Relaxed structures: amorphous Al71Mg20Y9 oxide

A learned potential made each cell by melting and quenching, and DFT then relaxed it at 0 K.

A cell of the glass, with its volume free (Al30Mg8O59Y4), relaxed in r2SCAN+rVV10:
101
Lattice="10.5459 0 0 0 10.5459 0 0 0 10.5459" pbc="T T T"
Mg 3.182 2.054 0.013
O 2.827 0.08 0.078
Mg 0.91 10.354 0.184
Al 3.404 6.572 0.393
O 0.054 1.629 0.484
O 1.638 6.757 0.512
O 7.723 1.059 0.567
O 6.3 3.945 0.681
Al 7.13 9.904 0.672
Al 3.946 9.57 0.955
O 5.489 10.344 1.071
Al 9.1 1.732 1.332
O 7.418 6.533 1.276
Al 10.168 4.676 1.442
Y 5.808 1.907 1.622
Al 6.132 5.387 1.661
O 4.532 6.133 1.678
O 3.74 2.418 1.808
O 0.642 9.154 1.822
O 10.053 6.385 2.023
Al 1.015 7.408 2.006
O 9.129 3.354 2.172
O 7.822 9.408 2.207
O 0.918 4.097 2.55
O 3.689 8.995 2.602
O 9.656 1.007 2.883
Y 8.469 7.63 3.025
O 1.46 1.369 3.217
Al 0.139 2.559 3.217
Mg 3.934 7.149 3.223
Al 3.036 2.144 3.348
O 6.629 4.99 3.311
O 2.019 6.66 3.25
Al 0.497 10.267 3.251
O 6.912 1.761 3.499
Mg 8.13 0.083 3.762
Al 1.767 5.017 3.831
O 4.01 0.925 4.195
O 2.921 3.711 4.196
O 9.802 9.326 4.226
Al 3.474 9.792 4.171
Y 7.991 3.497 4.267
O 1.745 9.553 4.382
O 6.865 7.456 4.531
O 10.136 3.097 4.787
Al 6.087 5.827 4.764
O 4.393 6.085 4.778
Mg 5.667 1.443 5.116
O 4.486 8.846 5.279
O 6.993 10.358 5.436
O 1.121 5.23 5.47
Al 6.238 8.744 5.622
Al 0.528 8.927 5.6
O 5.113 3.228 5.727
Al 3.448 3.763 5.918
O 7.037 5.072 6.032
O 7.795 2.41 6.078
Mg 3.5 7.089 6.129
Al 0.215 3.78 6.302
O 9.885 7.704 6.272
O 1.917 2.81 6.472
O 1.784 7.85 6.53
O 0.709 10.394 6.65
Al 0.543 6.45 6.692
Mg 8.254 6.693 6.838
Al 7.62 0.82 6.865
Al 6.536 3.492 6.944
O 9.608 5.192 6.867
O 6.857 8.085 7.112
O 3.33 5.057 7.15
Al 1.718 1.248 7.264
O 6.064 1.476 7.381
O 3.286 0.656 7.711
O 4.355 7.427 7.829
O 8.678 0.047 7.924
O 10.343 3.2 7.971
O 5.398 4.132 8.197
Al 10.304 10.215 8.16
O 1.07 5.904 8.335
Al 4.748 5.747 8.368
Al 4.875 0.884 8.463
Y 2.921 9.054 8.515
O 7.72 3.632 8.62
Al 9.268 4.557 8.612
Al 5.929 8.238 8.609
Al 2.335 4.741 8.652
O 5.093 9.754 8.732
O 0.797 1 8.791
O 8.936 6.349 9.184
O 0.499 8.993 9.241
O 6.134 6.505 9.259
O 2.073 3.229 9.495
Al 0.399 2.625 9.556
Al 6.23 3.426 9.561
Mg 0.238 7.063 9.636
O 3.591 5.43 9.673
O 5.084 2.02 9.824
O 7.262 8.667 9.969
Al 7.582 6.929 10.138
O 10.102 4.198 10.288
O 3.813 8.181 10.432

A cell of the glass, with its volume free (Al30Mg9O60Y4), relaxed in r2SCAN+rVV10:
103
Lattice="10.5246 0 0 0 10.5246 0 0 0 10.5246" pbc="T T T"
Al 3.996 6.376 0.244
O 5.2 0.777 0.339
O 0.796 3.359 0.335
O 8.888 8.608 0.27
Mg 0.972 1.219 0.378
Al 1.02 6.172 0.415
O 1.083 7.951 0.567
O 2.561 5.452 0.688
O 7.114 5.88 0.675
O 5.979 8.645 1.009
Mg 5.179 2.765 1.113
Al 2.401 3.567 1.127
Al 6.366 10.337 1.273
O 8.021 0.522 1.361
Al 10.208 8.669 1.378
O 10.483 10.387 1.541
Al 9.669 3.908 1.565
O 2.28 1.776 1.836
O 0.059 5.525 1.783
O 4.366 6.813 1.937
Al 6.807 5.256 2.271
O 3.411 9.477 2.299
Al 3.568 0.712 2.532
O 8.066 3.997 2.521
O 5.218 4.424 2.508
Al 4.932 8.489 2.525
O 10.116 2.532 2.589
Al 9.402 0.885 2.661
O 4.84 1.886 2.801
O 2.526 4.179 2.87
O 10.299 7.974 2.985
O 5.956 10.042 2.986
Al 3.567 5.642 3.057
Al 0.581 6.365 3.278
O 7.138 6.426 3.525
O 2.22 6.845 3.753
O 8.037 1.237 3.862
Y 1.548 2.389 3.949
Al 4.881 3.238 3.921
Y 1.69 9.31 3.888
Al 7.962 3.016 4.046
O 10.505 0.396 4.087
O 2.808 0.629 4.162
Mg 8.727 7.39 4.165
O 5.023 7.976 4.289
Al 6.922 10.44 4.36
O 10.014 5.834 4.472
O 4.378 5.519 4.716
O 6.389 3.309 4.765
Al 5.906 6.536 4.755
O 8.187 9.21 4.846
O 3.691 2.82 5.187
Mg 3.509 7.431 5.422
Al 9.625 10.135 5.408
O 8.782 3.526 5.497
O 1.06 3.664 5.73
Al 10.09 4.617 5.734
O 0.35 8.979 5.819
O 6.09 0.133 5.873
O 2.876 9.204 5.897
Y 4.028 0.738 6.198
Mg 3.713 4.43 6.301
O 6.817 6.445 6.256
Mg 7.019 3.475 6.65
O 9.152 0.336 6.9
Al 1.523 9.704 6.943
O 1.777 0.983 6.975
O 9.778 5.68 7.064
Al 1.528 2.749 7.212
O 4.145 6.851 7.176
Al 8.217 6.39 7.344
O 5.322 4.264 7.387
Y 7.253 9.469 7.42
O 8.751 7.955 7.84
O 2.759 3.75 7.908
O 7.788 2.405 8.041
Al 5.644 5.953 7.955
Mg 0.058 7.251 8.043
Al 9.309 1.603 8.107
O 0.013 2.942 8.104
O 4.293 9.872 8.212
O 4.633 1.842 8.394
Al 4.374 8.148 8.381
O 1.332 8.71 8.377
O 7.378 5.411 8.5
O 6.079 7.722 8.605
Al 4.317 3.641 8.921
Mg 6.495 1.668 9.23
Al 10.486 4.077 9.44
O 0.396 5.788 9.39
O 7.346 10.393 9.354
Al 4.02 0.594 9.511
O 4.745 5.45 9.497
O 9.927 0.867 9.614
O 3.485 7.837 9.886
Al 7.383 4.581 10.027
Al 2.091 8.909 9.953
O 2.429 0.09 10.105
O 6.257 3.309 10.189
O 9.003 4.017 10.416
Mg 7.157 7.683 10.359
Al 8.768 10.361 10.402
O 3.627 3.099 10.511

A cell of the glass, with its volume free (Al30Mg8O59Y4), relaxed in r2SCAN+rVV10:
101
Lattice="10.6198 0 0 0 10.6198 0 0 0 10.6198" pbc="T T T"
O 8.477 7.722 0.146
O 5.635 9.568 0.089
Al 3.995 3.255 0.223
O 1.159 6.427 0.23
Al 9.964 1.205 0.252
O 3.734 1.456 0.268
O 9.001 10.362 0.282
O 5.316 6.395 0.421
Al 1.27 8.244 0.418
O 1.053 1.382 0.798
Al 7.538 3.075 0.751
O 5.52 3.731 0.904
O 2.562 4 1.089
O 7.789 4.825 1.082
Mg 4.839 8.183 1.212
O 9.223 2.362 1.318
O 2.834 8.523 1.26
Al 9.099 8.906 1.303
Al 6.144 5.249 1.536
Al 1.541 5.414 1.626
O 0.123 8.487 1.723
Al 1.342 2.823 1.81
Y 2.763 0.262 2.026
O 6.992 1.958 2.013
O 0.301 4.255 2.128
O 8.264 8.597 2.816
Al 8.63 1.655 2.942
O 1.426 6.567 2.947
Al 2.402 7.999 2.925
O 4.673 0.072 3.031
O 2.194 2.05 3.096
O 6.035 5.832 3.175
O 9.73 0.231 3.262
Al 5.933 1.282 3.257
Mg 10.059 7.456 3.377
O 4.061 7.685 3.387
Al 9.794 4.552 3.484
O 8.779 5.945 3.656
O 2.089 9.519 3.71
O 7.407 0.706 4.008
O 9.301 2.945 4.039
Al 8.384 9.881 3.974
O 5.271 2.539 4.249
Al 4.595 6.192 4.153
O 3.364 4.96 4.264
Mg 3.366 2.424 4.65
Al 7.242 6.081 4.587
Mg 0.483 10.23 4.577
O 0.254 4.751 4.867
O 10.253 8.468 5.021
Y 4.066 9.55 5.027
Al 1.956 4.719 5.267
O 6.84 4.61 5.444
Al 10.478 2.898 5.454
O 5.586 6.926 5.465
O 7.943 9.361 5.583
O 2.994 0.713 5.661
O 1.702 2.987 5.705
O -0.001 1.132 5.835
Al 5.83 3.21 5.759
O 5.47 0.153 6.147
O 8.005 6.724 6.262
Al 9.084 8.185 6.312
Al 1.657 1.289 6.612
O 4.3 3.167 6.638
O 2.969 8.457 6.661
O 2.572 5.293 6.809
Al 6.896 10.098 6.753
O 6.988 2.743 6.996
O 9.903 3.401 7.056
Al 6.203 7.036 7.173
Mg 4.236 1.121 7.344
Y 8.117 4.597 7.267
Al 3.048 6.873 7.343
O 1.172 10.469 7.559
Mg 9.881 0.132 7.689
O 6.446 8.67 7.701
Al 3.051 3.763 7.85
O 9.346 8.791 7.906
O 7.897 0.385 7.961
O 2.474 2.057 8.056
O 4.616 6.644 8.067
Al 2.098 9.147 8.236
Al 7.07 1.869 8.471
O 1.728 7.247 8.478
Al 10.537 3.43 8.678
O 6.862 5.858 8.663
O 3.473 10.205 8.812
O 5.526 1.266 8.896
O 1.491 4.243 8.873
O 9.816 5.15 9.086
O 10.391 1.734 9.21
Al 0.871 5.87 9.194
O 4.14 4.213 9.295
Al 5.207 5.662 9.407
Mg 1.794 0.818 9.463
Y 7.628 9.192 9.47
O 7.791 2.935 9.623
Al 4.675 0.184 9.936
O 1.238 9.48 9.866
Mg 8.364 5.908 10.208

A cell of the glass, with its volume free (Al29Mg9O57Y3), relaxed in r2SCAN+rVV10:
98
Lattice="10.3421 0 0 0 10.3421 0 0 0 10.3421" pbc="T T T"
O 3.8 2.717 0.017
O 3.259 5.54 0.023
Al 4.081 7.125 0.044
O 10.322 1.511 0.126
O 2.338 0.287 0.223
O 0.309 9.095 0.41
Y 4.45 0.307 0.535
Al 8.62 1.904 0.459
O 8.406 7.562 0.455
O 1.455 4.021 0.881
Al 8.744 5.614 0.88
Al 3.234 4.071 1.017
O 5.484 7.303 1.042
O 8.958 3.513 1.211
Mg 8.215 9.433 1.189
O 2.818 7.897 1.302
Mg 0.952 0.42 1.632
O 6.275 9.695 1.826
O 8.054 1.131 2.017
Al 0.168 3.788 2.131
O 9.355 5.364 2.538
Al 5.59 8.22 2.516
O 4.473 0.972 2.557
O 3.643 4.182 2.686
O 0.377 1.987 2.791
Al 6.265 0.888 2.896
Mg 7.854 3.859 2.943
O 6.341 2.606 3.15
Al 2.379 7.927 3.061
O 9.24 9.608 3.151
O 1.779 9.726 3.197
O 6.303 5.095 3.27
Al 9.146 1.166 3.462
Al 5.169 3.786 3.498
O 6.902 7.743 3.646
O 0.726 7.535 3.731
O 4.236 8.628 3.679
O 1.051 4.244 3.786
Mg 3.43 0.226 4.004
O 3.109 6.556 4.075
O 8.888 2.783 4.249
Mg 10.057 5.986 4.246
Al 7.955 9.012 4.242
Al 2.75 4.825 4.259
Al 0.368 9.178 4.34
O 6.939 0.094 4.454
Al 6.723 6.194 4.51
Al 0.497 2.632 4.6
O 10.128 0.713 4.983
O 4.302 3.766 5.046
O 2.092 1.742 5.211
O 8.252 5.706 5.158
Al 4.153 7.643 5.269
O 4.597 0.992 5.469
O 5.393 6.376 5.628
O 8.948 8.532 5.57
Al 3.632 2.344 5.901
O 1.388 9.241 5.875
O 2.37 4.779 6.012
Al 6.073 0.234 6.12
Al 1.064 0.585 6.227
Mg 8.42 2.841 6.208
O 0.093 3.164 6.273
O 4.987 8.982 6.374
O 0.049 6.083 6.671
O 6.966 1.704 6.873
Al 0.918 4.553 6.909
Al 8.632 5.821 6.866
O 3.185 7.315 6.853
Y 4.233 5.24 7.164
Mg 1.19 7.725 7.172
Al 8.385 8.55 7.256
O 8.267 4.287 7.548
O 7.158 9.745 7.47
O 3.453 2.623 7.62
O 7.772 7.004 7.802
O 0.875 0.84 7.911
Al 4.358 8.246 7.853
O 9.832 8.584 8.268
O 5.578 4.026 8.431
Al 7.14 0.911 8.539
O 1.474 4.4 8.552
Al 4.724 2.579 8.819
O 5.038 6.859 8.752
Al 7.257 4.07 8.943
O 5.41 0.987 9.04
Mg 10.035 10.333 9.213
Y 1.668 2.272 9.331
O 1.527 7.356 9.267
O 3.734 8.807 9.449
O 7.584 2.457 9.474
Mg 6.812 6.98 9.686
O 8.177 0.159 9.843
Al 1.486 5.544 9.881
Al 9.981 7.67 9.854
O 7.354 5.207 10.237
O 10.151 5.914 10.212
Al 2.058 8.831 10.298

A cell of the glass, with its volume free (Al30Mg8O59Y4), relaxed in r2SCAN+rVV10:
101
Lattice="10.2978 0 0 0 10.2978 0 0 0 10.2978" pbc="T T T"
Al 5.576 8.805 0.003
Al 2.492 9.084 0.104
O 4.099 9.929 0.121
Al 1.423 6.023 0.386
O 10.081 6.554 0.668
O 9.176 9.131 0.748
O 0.301 1.906 0.811
Y 8.154 5.205 0.789
O 5.825 5.063 1.021
Al 2.043 2.368 1.099
Al 7.292 1.294 1.248
O 5.532 1.81 1.192
O 4.836 7.528 1.177
O 6.545 9.782 1.318
Mg 0.168 0.019 1.519
O 7.589 3.124 1.639
Al 4.458 0.471 1.691
O 1.827 8.929 1.744
Al 7.875 8.595 1.758
Al 5.8 3.543 1.905
O 7.45 6.928 1.946
O 2.832 1.089 1.952
O 2.051 6.09 2.025
O 1.601 3.6 2.251
O 8.618 0.955 2.411
Al 5.769 6.451 2.515
Mg 3.31 7.624 2.658
O 4.29 3.554 2.791
Y 9.909 2.825 2.941
O 9.232 4.974 2.908
Al 2.858 4.666 2.964
Y 0.088 7.052 2.976
O 4.153 9.595 2.99
O 8.789 8.729 3.341
Al 2.391 10.076 3.26
O 0.73 0.574 3.361
O 4.163 5.963 3.375
O 6.388 4.848 3.518
Al 8.473 0.05 3.908
O 6.031 7.592 4.03
Al 8.003 4.741 4.147
O 2.003 8.286 4.178
Mg 5.492 9.415 4.341
O 6.847 0.506 4.447
Al 4.79 4.434 4.46
O 8.146 3.092 4.753
O 2.931 4.245 4.823
O 2.753 0.737 4.897
O 0.617 5.967 4.903
Al 0.966 1.105 5.047
O 0.595 2.835 5.091
O 9.395 0.545 5.325
O 5.299 2.866 5.292
Al 6.806 2.016 5.386
O 8.096 6.004 5.393
Al 6.46 6.754 5.465
Al 1.636 7.419 5.706
Al 1.473 4.492 5.87
O 5.358 5.44 5.987
O 10.23 8.001 6.141
O 4.717 9.509 6.068
Mg 3.618 2.408 6.216
Mg 9.29 2.67 6.397
Al 9.606 6.27 6.358
Al 3.003 9.983 6.381
Al 9.861 9.656 6.545
O 1.11 0.199 6.637
O 10.049 4.572 6.855
O 2.02 6.058 6.877
O 6.666 7.787 6.901
O 7.509 1.805 7.012
O 2.573 8.364 6.953
O 2.056 3.438 7.338
Al 5.427 8.925 7.507
O 3.391 0.896 7.589
Al 5.342 4.728 7.611
O 4.675 3.172 8.045
O 9.09 6.721 8.046
O 8.86 9.72 7.96
Al 3.016 7.017 8.088
Al 7.616 0.621 8.302
O 10.227 2.233 8.266
Al 7.399 6.929 8.278
Mg 1.606 1.173 8.36
Al 0.369 4.041 8.42
O 6.624 5.396 8.564
O 3.947 5.478 8.608
O 6.037 10.175 8.64
Al 3.08 3.868 8.75
O 4.55 7.953 8.704
Mg 4.531 1.368 9.071
Y 10.02 8.285 9.368
O 1.613 4.706 9.544
O 1.241 9.972 9.587
O 9.353 4.061 9.682
O 2.091 7.408 9.672
O 6.962 7.758 9.74
Al 9.442 2.331 9.849
O 7.988 1.366 9.876
O 2.897 2.45 9.856
Mg 5.243 6.259 9.941

A cell of the glass, with its volume free (Al30Mg8O59Y4), relaxed in r2SCAN+rVV10:
101
Lattice="10.5251 0 0 0 10.5251 0 0 0 10.5251" pbc="T T T"
O 9.821 6.985 0.038
O 8.656 3.388 0.133
Al 6.895 2.898 0.161
O 7.123 6.596 0.173
Y 7.276 10.059 0.197
O 1.75 6.505 0.372
Al 0.734 8.119 0.365
O 0.426 4.469 0.699
O 9.141 0.594 0.812
O 6.011 4.285 0.811
Y 3.563 10.098 0.756
O 1.375 0.784 1.123
O 3.07 4.112 1.219
Al 8.494 6.821 1.218
Mg 5.671 7.78 1.314
Al 9.514 4.018 1.568
Al 1.757 5.226 1.586
O 5.668 9.796 1.646
O 7.047 2.035 1.754
O 3.633 7.863 1.751
O 8.093 8.416 1.842
O 4.017 1.45 1.863
O 0.579 8.69 1.948
Al 8.577 1.435 2.268
O 9 5.529 2.339
Al 3.581 2.986 2.508
Al 6.079 4.705 2.515
O 9.963 2.546 2.588
Mg 5.703 0.917 2.672
Al 1.023 1.509 2.681
O 6.145 6.452 2.718
O 1.957 5.711 3.228
Al 2.935 7.276 3.266
O 2.055 2.745 3.402
O 4.826 3.821 3.444
Al 8.111 9.148 3.415
O 8.022 0.353 3.496
O 7.322 4.007 3.592
Al 0.626 9.024 3.596
O 0.956 0.242 3.979
Al 5.883 7.243 4.27
Mg 8.331 5.45 4.378
O 1.898 8.196 4.385
O 9.57 8.697 4.371
O 6.689 8.798 4.385
O 4.191 7.216 4.493
O 5.355 1.539 4.579
Al 6.294 3.1 4.665
Y 1.083 4.098 4.95
O 6.762 6.244 5.381
O 9.735 4.972 5.602
O 7.591 2.257 5.713
Y 6.53 0.045 5.768
Al 1.278 0.454 5.772
O 0.254 1.913 6.006
Mg 4.089 2.207 6.043
Mg 2.872 7.348 5.952
Al 9.553 8.973 6.145
O 5.818 3.911 6.265
O 2.945 0.585 6.394
Al 9.091 1.625 6.423
O 1.476 5.828 6.37
O 8.619 10.436 6.384
O 2.595 3.397 6.597
Al 5.753 5.667 6.687
O 0.582 9.626 6.75
O 4.048 5.943 6.891
O 9.232 7.461 6.92
Al 10.279 5.992 7.016
O 5.364 9.239 7.155
Al 2.701 5.004 7.342
O 5.564 1.587 7.355
Al 6.856 2.905 7.411
O 2.78 8.504 7.496
Al 3.762 9.909 7.515
O 8.541 2.389 7.941
O 6.364 6.471 8.153
Mg 1.999 2.528 8.391
Al 1.265 8.76 8.357
O 10.012 4.808 8.499
O 0.614 7.074 8.469
Al 6.048 8.214 8.496
O 6.605 3.843 8.947
Mg 9.12 7.891 8.892
O 7.561 8.984 8.905
O 3.731 0.258 9.049
Al 4.9 1.542 8.981
O 2.076 4.669 8.988
Al 9.555 3.192 9.119
O 3.795 2.841 9.217
O 0.338 1.962 9.29
O 10.447 9.474 9.546
Al 6.197 5.45 9.734
Al 0.574 5.68 9.711
O 4.44 5.724 9.85
O 6.299 1.376 9.956
O 5.08 8.464 9.957
O 2.154 8.813 10.006
Al 3.519 4.302 10.07
Mg 3.455 7.342 10.231
Al 0.114 0.548 10.412
